Relaxed structures: amorphous SiO2/HfO2 with an oxide layer of 75% P and 25% Tl

Each slab has the added oxide between SiO2 below and HfO2 above. Learned potentials melted, quenched and relaxed it. DFT then relaxed only its middle, for up to 12 steps.

A slab (Hf24O112P6Si24Tl2), relaxed in r2SCAN:
168
Lattice="10.5 0 0 0 10.5 0 0 0 30" pbc="T T F"
O 0.204 5.249 5.221
O 2.096 7.242 5.355
O 9.776 2.42 5.476
O 7.091 1.838 5.622
O 10 7.893 5.577
O 7.37 8.236 5.56
O 4.869 7.239 5.691
O 8.949 10.359 5.686
Si 0.604 6.722 5.842
Si 8.625 1.405 6.108
Si 10.411 3.842 6.058
O 4.255 3.054 6.226
Si 3.409 7.758 6.199
Si 8.78 8.806 6.158
O 3.461 9.398 6.224
Si 6.324 7.329 6.412
Si 5.748 2.313 6.509
O 1.421 3.504 6.641
O 7.015 5.874 6.602
O 5.224 0.851 7.031
O 9.135 4.276 6.971
Si 2.862 2.906 7.148
O 2.651 1.291 7.218
Si 3.783 0.12 7.255
O 6.499 3.457 7.381
Si 7.624 4.631 7.425
O 0.657 6.54 7.459
O 3.221 7.095 7.678
O 8.755 1.414 7.751
O 8.639 8.682 7.807
O 6.136 8.044 7.876
Si 1.826 6.92 8.501
O 3.176 3.6 8.606
O 3.758 9.966 8.716
Si 7.291 8.768 8.766
O 7.843 4.937 8.989
O 7.026 10.352 9.014
O 1.577 8.387 9.187
Si 8.216 0.982 9.254
O 1.955 5.745 9.573
Si 2.812 9.27 9.809
O 7.792 2.403 9.918
Si 2.462 4.236 9.877
O 7.314 7.951 10.182
Si 7.953 3.979 10.258
O 9.188 0.307 10.403
O 1.178 3.362 10.354
O 3.776 8.162 10.498
O 9.381 4.407 10.94
O 2.272 10.384 10.875
O 3.468 4.328 11.148
O 6.707 4.383 11.212
Si 0.294 3.958 11.588
Si 7.178 7.938 11.824
Si 9.227 10.348 11.998
Si 4.044 7.979 12.072
O 1.253 5.109 12.294
O 5.631 8.241 12.299
O 8.228 9.094 12.254
Si 2.877 5.098 12.45
O 0.245 9.86 12.38
Si 1.857 10.094 12.442
O 7.517 6.47 12.522
O 3.602 6.513 12.589
O 0.007 2.877 12.732
Si 7.06 4.904 12.696
O 2.978 8.951 12.81
O 8.745 1.086 12.962
O 8.083 3.777 13.226
Si 9.124 2.563 13.534
O 2.116 0.71 13.639
O 5.706 4.824 13.625
O 3.299 4.268 13.809
P 4.654 4.171 14.572
O 4.939 2.762 14.957
O 7.587 9.017 15.026
P 2.431 0.117 15.107
O 9.377 2.695 15.127
O 1.876 9.251 15.184
O 3.92 0.337 15.36
O 7.068 1.017 15.494
Tl 4.52 8.227 15.679
O 7.741 4.561 15.768
O 4.562 5.079 15.819
Tl 9.832 7.631 15.951
P 7.403 10.098 16.02
O 1.642 1.052 16.131
P 9.113 3.916 16.135
O 10.224 4.903 16.076
Hf 5.34 1.419 16.636
O 2.153 3.312 16.827
O 6.087 9.942 16.955
Hf 6.285 5.054 17.137
O 2.451 6.964 17.187
O 8.466 10.119 17.154
P 2.117 1.892 17.399
O 6.228 3.075 17.392
O 8.934 3.211 17.492
O 7.319 6.702 17.461
Hf 2.743 5.058 17.654
O 3.244 9.276 17.697
O 3.563 1.556 17.778
P 2.519 8.114 18.272
O 1.123 1.635 18.511
O 4.539 5.162 18.494
O 1.044 8.338 18.683
O 6.083 1.194 18.827
Hf 7.323 10.018 18.934
O 1.482 4.908 19.001
Hf 7.696 2.76 19.067
O 6.965 4.795 19.149
O 6.079 8.397 19.067
Hf 7.506 6.87 19.405
O 3.291 7.55 19.512
O 8.658 0.985 19.589
O 8.62 8.651 19.708
O 9.325 6.295 19.998
O 9.293 3.331 20.154
Hf 0.024 1.495 20.329
O 3.941 3.109 20.332
Hf 5.226 4.584 20.399
Hf 10.482 8.209 20.401
Hf 4.819 1.336 20.486
Hf 0.166 4.824 20.452
Hf 4.751 8.587 20.523
O 3.699 10.241 20.489
O 6.441 2.98 20.864
O 6.048 6.566 20.898
O 0.65 10.113 20.866
O 6.282 10.14 20.926
O 1.13 3.03 21.006
O 1.097 6.638 21.031
O 5.095 1.335 22.572
O 10.346 1.336 22.571
O 5.095 4.835 22.574
O 10.346 4.834 22.568
O 5.096 8.334 22.57
O 10.345 8.341 22.57
O 2.374 1.339 22.765
O 7.624 1.333 22.771
O 2.374 4.838 22.767
O 7.622 4.832 22.767
O 2.373 8.34 22.762
O 7.623 8.336 22.769
Hf 1.26 3.088 23.053
Hf 6.508 3.082 23.057
Hf 1.26 6.59 23.051
Hf 6.509 6.584 23.055
Hf 1.257 10.089 23.051
Hf 6.509 10.085 23.056
Hf 3.843 1.336 24.157
Hf 9.097 1.334 24.159
Hf 3.845 4.837 24.158
Hf 9.096 4.833 24.154
Hf 3.843 8.338 24.154
Hf 9.096 8.337 24.157
O 5.14 3.085 24.53
O 10.391 3.088 24.527
O 5.142 6.589 24.53
O 10.392 6.589 24.524
O 5.134 10.085 24.524
O 10.387 10.089 24.526
O 2.698 3.089 24.582
O 7.949 3.085 24.584
O 2.699 6.59 24.578
O 7.951 6.584 24.579
O 2.693 10.089 24.581
O 7.944 10.085 24.589

A slab (Hf24O112P6Si24Tl2), relaxed in r2SCAN:
168
Lattice="10.5 0 0 0 10.5 0 0 0 30" pbc="T T F"
O 7.592 0.254 5.218
O 5.003 0.852 5.209
O 8.409 8.034 5.224
O 10.147 10.115 5.444
O 2.281 0.068 5.495
O 7.334 5.437 5.596
O 4.732 4.597 5.658
Si 8.635 9.6 5.746
O 6.743 2.852 5.764
Si 6.46 1.243 5.879
O 2.041 4.934 5.932
Si 3.574 0.929 6.007
O 3.147 2.494 5.962
O 9.927 5.965 6.029
Si 8.407 6.592 6.054
Si 6.264 4.363 6.214
Si 3.355 4.049 6.347
Si 0.918 10.482 6.393
Si 0.693 5.272 6.8
O 0.814 1.424 7.115
O 8.428 9.501 7.355
O 3.861 0.274 7.483
O 6.341 0.931 7.471
O 0.218 3.897 7.465
O 7.872 6.981 7.546
O 0.94 9.397 7.597
O 5.873 8.886 7.662
O 6.105 4.55 7.846
O 3.555 4.084 7.972
O 1.153 6.205 8.027
Si 7.405 8.448 8.051
Si 5.293 10.36 8.123
Si 0.314 2.493 8.206
O 9.287 2.164 8.599
Si 4.897 4.13 8.886
Si 0.499 9.324 9.154
O 5.327 2.672 9.398
O 10.435 7.856 9.547
O 1.165 2.36 9.619
Si 0.804 6.492 9.554
O 7.603 8.54 9.639
O 9.801 10.307 9.566
O 5.149 10.318 9.729
Si 8.999 1.17 9.841
O 7.417 1.075 10.037
O 1.829 9.651 10.018
O 4.695 5.074 10.19
O 0.047 5.277 10.316
O 2.162 6.776 10.386
Si 6.408 2.254 10.523
O 7.866 6.042 10.535
Si 7.279 7.516 10.812
O 5.662 7.381 10.941
O 7.346 3.472 10.954
O 9.641 1.781 11.195
Si 0.73 2.089 11.2
Si 5.141 0.052 11.337
Si 5.018 5.995 11.504
Si 2.179 9.901 11.581
O 5.478 1.603 11.672
Si 7.649 4.878 11.66
O 1.471 0.833 11.915
Si 0.105 4.882 11.907
O 3.737 10.075 11.877
O 0.903 3.464 12.049
Si 2.205 6.946 12.004
O 6.309 9.778 12.141
O 7.937 8.033 12.239
O 6.221 5.28 12.383
O 3.69 6.362 12.372
O 1.853 8.498 12.381
O 9.07 4.785 12.451
O 1.035 6.001 12.648
P 7.039 8.896 13.199
O 6.043 8.019 13.903
O 7.895 9.815 14.044
O 3.336 1.224 14.552
Tl 2.749 3.737 14.729
O 8.86 7.2 15.078
O 8.266 2.219 15.407
O 4.021 9.434 15.436
P 4.14 0.471 15.551
O 5.61 0.935 15.604
O 4.479 5.84 15.625
O 8.677 4.776 15.697
Hf 7.494 0.15 15.891
Hf 5.207 7.78 15.853
P 8.375 6.319 16.164
P 8.234 3.384 16.369
O 6.848 6.317 16.424
Tl 0.223 8.698 16.446
O 6.577 9.057 16.435
O 6.795 3.592 16.843
O 3.527 0.776 17.011
Hf 5.282 4.867 17.186
O 3.909 3.273 17.258
O 8.885 10.412 17.262
O 9.223 3.197 17.505
O 9.126 6.625 17.484
O 4.379 7.384 17.692
P 3.795 1.944 18.064
O 5.051 1.65 18.806
O 2.515 1.912 18.888
O 5.733 5.323 18.977
O 3.009 5.837 19.125
P 3.681 7.244 19.057
O 2.564 8.313 19.093
O 7.631 1.604 19.201
O 7.549 8.623 19.224
Hf 8.748 10.356 19.298
Hf 9.068 3.108 19.546
O 8.32 5.026 19.501
Hf 8.882 6.991 19.54
O 10.144 8.878 19.606
O 10.148 1.26 19.943
O 0.4 3.693 20.062
O 4.749 7.521 20.137
O 0.15 6.559 20.39
Hf 1.469 1.789 20.637
Hf 6.178 1.608 20.683
Hf 6.584 4.894 20.707
Hf 1.677 5.175 20.673
Hf 1.319 8.521 20.695
Hf 6.252 8.779 20.797
O 5.173 10.381 20.821
O 5.358 3.377 20.909
O 2.055 10.384 21.11
O 7.875 3.267 21.222
O 7.557 6.891 21.169
O 7.75 10.34 21.186
O 2.549 3.415 21.265
O 2.465 6.952 21.334
O 1.28 1.633 22.847
O 1.276 8.628 22.847
O 6.529 1.637 22.858
O 1.278 5.137 22.851
O 6.525 5.139 22.863
O 6.523 8.632 22.86
O 3.809 1.632 23.048
O 3.808 5.133 23.045
O 9.056 1.634 23.052
O 9.054 5.134 23.052
O 3.805 8.63 23.053
O 9.052 8.63 23.056
Hf 2.694 3.382 23.329
Hf 7.941 3.383 23.344
Hf 2.691 6.88 23.332
Hf 7.938 6.882 23.346
Hf 2.696 10.381 23.33
Hf 7.944 10.382 23.341
Hf 0.034 1.63 24.435
Hf 5.279 1.631 24.441
Hf 0.028 5.131 24.437
Hf 5.273 5.131 24.445
Hf 0.032 8.628 24.436
Hf 5.277 8.63 24.445
O 1.327 3.378 24.804
O 6.573 3.379 24.819
O 1.327 6.884 24.811
O 6.573 6.886 24.824
O 1.327 10.379 24.8
O 6.574 10.384 24.812
O 4.13 3.384 24.861
O 9.386 3.384 24.866
O 4.13 6.878 24.864
O 9.385 6.879 24.868
O 4.132 10.383 24.864
O 9.387 10.382 24.864

A slab (Hf24O112P6Si24Tl2), relaxed in r2SCAN:
168
Lattice="10.5 0 0 0 10.5 0 0 0 30" pbc="T T F"
O 1.678 7.81 5.098
O 2.26 10.498 5.331
O 1.025 2.388 5.54
O 1.518 5.007 5.596
O 9.948 6.637 5.563
O 4.038 8.484 5.75
O 7.526 5.428 5.869
Si 1.042 6.544 5.88
Si 2.509 8.99 5.856
Si 2.102 1.363 6.206
O 3.497 2.172 6.196
O 5.216 6.1 6.231
O 5.747 3.474 6.271
Si 0.705 3.779 6.315
O 9.637 4.157 6.289
O 5.687 0.768 6.356
Si 9.001 5.64 6.418
Si 6.244 4.941 6.716
Si 4.978 2.168 6.81
Si 4.938 7.596 6.758
O 6.199 8.6 7.031
O 2.074 9.091 7.409
O 1.365 6.654 7.478
Si 6.011 10.142 7.497
O 1.629 1.094 7.754
O 0.963 3.523 7.918
O 8.922 6.267 7.909
O 4.189 7.248 8.127
O 7.383 0.137 8.165
O 9.574 1.588 8.214
O 6.573 4.87 8.323
Si 1.471 7.997 8.404
O 4.911 2.234 8.453
O 4.709 10.22 8.523
Si 0.591 2.062 8.558
O 10.448 8.305 8.831
Si 8.236 1.189 9.033
Si 9.546 7.007 9.184
O 7.415 2.555 9.347
Si 4.645 1.02 9.527
Si 7.027 4.088 9.689
Si 3.824 7.146 9.667
O 2.363 7.853 9.749
O 10.476 5.929 10.013
O 0.657 2.059 10.164
O 3.69 5.624 10.197
O 8.399 7.579 10.174
O 8.594 0.401 10.383
O 3.411 1.55 10.438
O 8.328 4.662 10.46
O 5.007 7.881 10.487
O 5.731 0.562 10.651
O 5.861 4.279 10.789
Si 9.681 5.142 11.197
Si 4.533 4.967 11.426
Si 0.417 2.309 11.748
Si 8.508 7.69 11.794
O 10.426 3.879 11.889
Si 8.673 0.208 11.974
Si 3.389 2.147 11.981
Si 5.458 7.714 12.041
O 3.736 3.731 12.08
O 9.12 9.139 12.242
Si 5.641 0.228 12.252
O 9.366 6.362 12.28
O 9.811 1.3 12.418
O 4.818 6.245 12.444
O 7.022 7.537 12.352
O 1.842 2.03 12.47
O 5.121 9.209 12.637
O 7.213 0.432 12.69
O 4.499 1.264 12.804
Tl 1.345 8.1 13.772
O 2.21 5.963 14.581
Tl 9.834 5.065 15.12
O 5.085 2.803 15.545
O 10.309 7.439 15.643
O 2.499 1.692 15.699
O 6.162 0.352 15.859
P 2.548 5.723 16.032
P 5.901 1.782 16.298
O 3.981 5.173 16.279
O 1.121 10.037 16.335
O 3.557 9.971 16.419
P 2.345 0.433 16.534
O 7.331 2.461 16.51
O 1.75 4.474 16.589
Hf 3.455 3.281 16.93
O 2.288 7.012 16.87
Hf 0.583 8.142 17.187
O 6.539 8.376 17.375
O 5.069 1.567 17.602
O 9.023 3.931 17.596
Hf 5.197 9.895 17.595
O 8.31 6.579 17.708
P 8.228 2.664 17.814
O 8.999 9.039 17.783
O 2.359 1.047 17.974
P 7.873 7.981 18.043
O 9.015 1.397 18.071
O 3.795 3.605 18.835
O 0.238 6.96 18.832
O 7.222 2.88 18.934
O 6.524 10.477 19.056
Hf 9.55 5.396 19.169
O 0.707 9.363 19.19
O 3.916 9.464 19.228
O 0.506 4.126 19.377
O 7.71 8.128 19.589
Hf 9.372 10.391 19.56
Hf 2.175 0.191 19.813
O 7.69 5.22 20.146
O 0.279 1.168 20.166
P 6.415 0.478 20.494
O 5.575 1.735 20.721
O 2.43 7.014 20.677
O 7.872 0.983 20.763
O 2.642 1.818 20.79
Hf 3.997 3.318 20.762
Hf 0.606 7.866 20.788
Hf 0.767 3.016 20.917
Hf 7.426 3.285 20.897
Hf 3.971 8.12 20.89
O 5.581 7.011 21.018
O 9.619 6.533 21.052
Hf 7.524 6.935 21.195
O 9.544 9.342 21.277
O 9.344 3.69 21.409
O 2.319 9.461 21.415
O 5.896 9.818 21.357
O 2.361 4.236 21.453
O 5.747 4.19 21.468
O 0.587 8.198 23.045
O 4.087 8.193 23.046
O 7.584 8.195 23.047
O 0.587 2.945 23.06
O 4.085 2.943 23.057
O 7.587 2.943 23.058
O 0.586 0.224 23.242
O 4.085 0.219 23.241
O 7.586 0.22 23.244
O 0.587 5.47 23.24
O 4.087 5.467 23.252
O 7.587 5.468 23.25
Hf 2.335 4.353 23.541
Hf 5.836 4.353 23.542
Hf 9.337 4.352 23.542
Hf 2.335 9.605 23.528
Hf 5.835 9.603 23.526
Hf 9.336 9.606 23.527
Hf 0.586 1.686 24.64
Hf 4.086 1.685 24.636
Hf 7.586 1.685 24.639
Hf 0.587 6.94 24.627
Hf 4.087 6.941 24.633
Hf 7.587 6.942 24.633
O 2.337 2.979 25.013
O 5.835 2.978 25.011
O 9.335 2.978 25.015
O 2.335 8.231 24.999
O 5.834 8.232 25
O 9.333 8.231 24.996
O 2.336 0.536 25.059
O 5.834 0.537 25.057
O 9.336 0.536 25.061
O 2.332 5.791 25.062
O 5.837 5.792 25.065
O 9.34 5.792 25.062

A slab (Hf24O112P6Si24Tl2), relaxed in r2SCAN:
168
Lattice="10.5 0 0 0 10.5 0 0 0 30" pbc="T T F"
O 0.426 2.668 5.148
O 5.72 2.302 5.213
O 3.056 2.138 5.27
O 8.345 2.953 5.3
O 6.562 4.777 5.778
Si 6.883 3.196 5.908
Si 9.728 3.36 6.008
Si 4.426 1.811 6.061
Si 1.737 2.535 6.103
O 10.031 4.957 6.133
O 4.343 6.039 6.103
O 3.531 8.483 6.181
O 1.696 6.511 6.282
O 4.562 0.267 6.437
Si 3.181 6.99 6.683
Si 5.746 5.693 6.827
O 1.871 3.975 6.872
Si 0.891 5.282 6.973
O 1.403 1.349 7.18
O 6.633 6.939 7.315
Si 4.098 9.515 7.304
O 4.299 2.592 7.484
O 6.863 2.815 7.503
O 9.836 2.84 7.563
O 9.449 0.381 8.037
Si 0.095 1.511 8.135
O 5.412 4.876 8.189
O 5.341 8.984 8.193
Si 5.512 3.273 8.303
O 3.284 7.019 8.317
O 7.892 8.933 8.365
O 0.522 5.616 8.512
Si 6.588 8.017 8.519
O 2.936 9.624 8.455
O 10.197 8.225 8.78
Si 9.228 9.519 8.969
Si 2.914 8.222 9.351
Si 0.296 6.897 9.536
O 0.684 1.571 9.613
O 5.626 2.989 9.862
O 6.571 7.331 9.98
O 1.639 7.615 10.127
O 4.024 8.457 10.463
O 9.154 9.881 10.583
O 9.929 6.274 10.738
O 3.7 4.294 11.06
Si 0.905 1.801 11.168
Si 5.24 3.838 11.198
O 1.282 3.339 11.403
O 7.486 1.199 11.496
O 6.07 5.202 11.47
Si 6.517 6.767 11.505
O 2.071 0.728 11.678
O 5.229 10.459 11.745
Si 8.854 0.395 11.823
Si 4.557 8.996 11.85
O 10.045 1.47 11.947
Si 2.469 4.209 12.092
O 7.939 6.854 12.25
Si 6.092 1.204 12.319
O 5.433 2.66 12.293
Si 9.422 6.183 12.296
O 5.534 7.796 12.358
O 2.007 5.674 12.534
O 3.235 9.23 12.789
O 9.356 4.692 12.946
P 2.162 10.347 13.004
O 10.444 7.034 13.231
O 2.951 3.35 13.349
O 0.87 9.803 13.419
O 8.576 10.294 13.36
O 6.41 0.858 13.897
Si 1.294 6.356 13.857
O 2.853 0.79 14.035
O 8.564 2.061 14.408
P 7.866 0.71 14.468
Si 2.468 2.344 14.495
Hf 9.822 3.673 14.599
O 0.875 2.406 14.686
O 0.827 5.098 14.856
O 2.239 7.149 14.852
O 5.635 3.829 15.052
Tl 4.779 7.297 15.437
O 3.455 2.585 15.72
O 7.79 0.087 15.827
O 3.66 5.101 15.935
P 4.517 3.783 16.007
Tl 0.748 9.89 16.139
O 9.261 4.326 16.416
O 0.074 7.314 16.475
Hf 1.77 5.747 16.674
O 7.679 2.598 17.075
O 4.846 3.416 17.46
O 1.989 4.074 17.631
O 2.917 7.223 17.605
P 8.632 3.619 17.661
Hf 6.933 0.844 17.866
P 10.058 7.322 17.906
O 8.543 7.24 18.111
O 5.252 10.48 18.164
O 9.762 2.938 18.441
O 0.365 6.097 18.492
O 7.951 4.611 18.605
O 10.349 8.686 18.616
O 2.686 9.569 18.552
Hf 3.416 3.556 18.949
P 2.953 8.087 18.858
O 8.072 10.176 18.99
O 1.059 1.026 19.396
O 4.207 5.259 19.391
O 6.874 1.882 19.561
O 4.291 8.025 19.611
O 3.862 1.835 19.847
O 1.789 7.715 19.811
Hf 8.278 8.288 19.946
Hf 4.406 10.493 19.985
Hf 0.962 9.775 20.145
Hf 0.292 2.678 20.169
O 1.799 4.068 20.31
O 6.776 7.017 20.297
Hf 7.922 5.306 20.509
O 9.455 6.83 20.649
Hf 0.963 5.936 20.705
Hf 7.878 0.786 20.797
Hf 4.717 6.314 20.893
O 9.753 4.393 21.01
O 9.536 9.56 21.025
O 6.21 9.943 21.009
O 6.142 4.708 21.139
O 2.72 9.871 21.082
O 9.574 1.612 21.171
O 2.762 6.142 21.447
O 0.921 2.837 22.689
O 4.423 2.837 22.686
O 7.931 2.835 22.69
O 0.921 8.088 22.679
O 4.422 8.089 22.679
O 7.926 8.084 22.681
O 0.921 0.115 22.873
O 4.425 0.115 22.875
O 7.924 0.112 22.87
O 0.919 5.362 22.881
O 4.421 5.361 22.883
O 7.924 5.361 22.882
Hf 2.669 4.247 23.172
Hf 6.172 4.249 23.173
Hf 9.671 4.244 23.176
Hf 2.671 9.501 23.159
Hf 6.173 9.498 23.163
Hf 9.672 9.494 23.159
Hf 0.921 1.58 24.269
Hf 4.424 1.584 24.268
Hf 7.925 1.577 24.268
Hf 0.92 6.836 24.265
Hf 4.419 6.837 24.266
Hf 7.922 6.834 24.268
O 2.674 2.874 24.643
O 6.171 2.875 24.643
O 2.668 8.128 24.631
O 6.168 8.129 24.637
O 9.672 8.127 24.637
O 2.672 0.433 24.688
O 6.176 0.433 24.691
O 9.67 0.428 24.689
O 9.673 2.872 24.651
O 2.669 5.687 24.696
O 6.171 5.689 24.695
O 9.669 5.685 24.698

A slab (Hf24O112P6Si24Tl2), relaxed in r2SCAN:
168
Lattice="10.5 0 0 0 10.5 0 0 0 30" pbc="T T F"
O 8.34 2.939 5.157
O 9.342 5.638 5.396
O 2.795 9.296 5.587
O 4.373 0.968 5.745
O 0.24 7.899 5.721
O 0.444 3.66 5.755
Si 9.357 4.074 5.843
O 2.63 5.498 5.862
O 7.881 7.636 6.118
O 5.598 9.187 6.167
O 5.832 3.13 6.285
Si 9.432 7.019 6.264
Si 4.148 9.952 6.293
O 2.979 3.093 6.362
Si 1.805 4.212 6.487
O 5.072 6.774 6.455
Si 1.552 8.604 6.46
Si 4.413 2.364 6.593
Si 7.42 2.819 6.565
Si 6.339 7.835 6.732
Si 3.541 6.37 6.91
O 8.438 3.956 7.241
O 2.469 7.542 7.325
O 0.802 9.751 7.324
O 7.462 1.465 7.499
O 9.897 6.681 7.804
O 1.189 4.68 7.944
O 3.784 10.035 7.885
O 4.423 2.023 8.182
O 3.766 5.393 8.185
O 6.7 7.83 8.309
O 9.77 1.144 8.549
Si 0.62 0.262 8.563
O 1.883 1.278 8.563
Si 3.447 0.871 8.747
Si 0.252 5.694 8.805
Si 8.202 1.289 8.953
O 7.825 2.659 9.747
O 9.726 4.83 9.693
O 1.012 6.724 9.728
Si 4.055 5.511 9.787
O 5.61 5.979 9.9
Si 6.594 7.26 9.867
O 0.747 9.866 9.897
O 7.973 0.104 10.068
O 3.821 0.553 10.265
O 3.976 3.962 10.359
O 8.037 6.769 10.458
O 3.134 6.458 10.7
O 5.976 8.333 10.945
Si 9.08 5.616 10.965
Si 7.648 2.994 11.319
Si 1.479 6.685 11.303
Si 0.856 9.682 11.489
Si 8.396 0.176 11.671
O 6.088 2.989 11.705
Si 3.524 0.57 11.841
Si 4.546 3.388 11.751
O 8.288 4.414 11.761
O 10.336 6.157 11.818
O 1.413 8.225 11.866
O 9.859 10.063 12.031
O 1.961 0.217 12.132
O 8.409 1.764 12.091
O 3.71 2.123 12.328
Si 5.896 9.067 12.396
O 7.259 9.935 12.529
O 4.58 10.034 12.505
O 1.993 5.725 12.653
O 4.371 4.671 12.78
Tl 0.356 3.274 13.043
P 3.205 5.388 13.508
O 5.874 8.088 13.702
O 3.798 6.678 14.084
O 2.674 4.459 14.547
Si 5.226 7.14 14.844
O 6.192 5.795 14.989
O 6.152 3.236 15.214
O 0.888 3.255 15.579
O 8.924 2.836 15.653
P 5.913 4.565 15.939
O 3.491 1.795 16.209
O 4.796 7.636 16.279
Tl 2.215 8.687 16.286
Hf 2.766 3.612 16.437
O 4.462 4.72 16.395
P 10.185 3.005 16.495
O 7.978 0.402 16.617
Hf 7.255 2.334 16.82
O 4.333 10.024 16.933
O 6.847 4.482 17.142
O 10.495 1.711 17.256
P 4.141 0.965 17.371
O 10.015 4.207 17.426
O 6.985 8.742 17.374
O 9.524 9.095 17.547
O 5.534 1.595 17.575
P 8.12 9.712 17.566
O 2.122 4.048 18.193
Hf 5.075 8.353 18.271
O 3.136 1.095 18.524
O 8.205 2.526 18.602
O 3.068 8.455 18.678
O 1.153 6.692 18.776
O 4.601 6.233 18.896
O 9.22 6.556 18.961
O 8.081 10.321 19.047
O 4.581 3.606 19.076
Hf 10.051 1.26 19.187
Hf 0.137 4.941 19.219
Hf 10.456 8.272 19.332
O 0.808 10.264 19.41
O 5.045 10.015 19.526
P 4.982 4.947 19.636
O 0.703 2.713 19.793
O 6.519 7.977 19.88
O 6.469 4.931 20.092
Hf 2.642 3.139 20.156
Hf 2.878 9.995 20.202
Hf 2.613 6.841 20.3
Hf 7.891 6.64 20.394
Hf 7.599 2.964 20.473
O 1.602 4.976 20.6
Hf 6.705 10.111 20.585
O 9.039 4.728 20.745
O 6.344 1.518 20.762
O 1.368 8.309 20.765
O 9.075 8.285 20.846
O 3.373 1.393 20.939
O 9.035 1.545 20.9
O 4.044 5.02 20.886
O 3.91 8.321 20.989
O 2.616 3.127 22.523
O 7.868 3.127 22.514
O 2.618 6.626 22.525
O 7.869 6.627 22.514
O 2.616 10.129 22.524
O 7.867 10.128 22.514
O 5.142 3.123 22.719
O 10.395 3.124 22.714
O 5.143 6.622 22.717
O 10.396 6.624 22.712
O 5.142 10.123 22.719
O 10.394 10.123 22.715
Hf 4.029 1.373 23.011
Hf 9.281 1.373 22.999
Hf 4.029 4.872 23.01
Hf 9.281 4.873 22.998
Hf 4.031 8.373 23.009
Hf 9.282 8.373 22.998
Hf 1.364 3.122 24.107
Hf 6.618 3.122 24.101
Hf 1.364 6.622 24.106
Hf 6.618 6.622 24.1
Hf 1.364 10.122 24.107
Hf 6.618 10.122 24.101
O 0.218 1.373 24.527
O 2.659 1.376 24.483
O 5.472 1.372 24.532
O 7.911 1.375 24.471
O 0.217 4.874 24.528
O 2.659 4.873 24.482
O 5.471 4.873 24.532
O 7.911 4.875 24.469
O 0.217 8.372 24.529
O 2.659 8.375 24.48
O 5.471 8.372 24.532
O 7.91 8.374 24.468
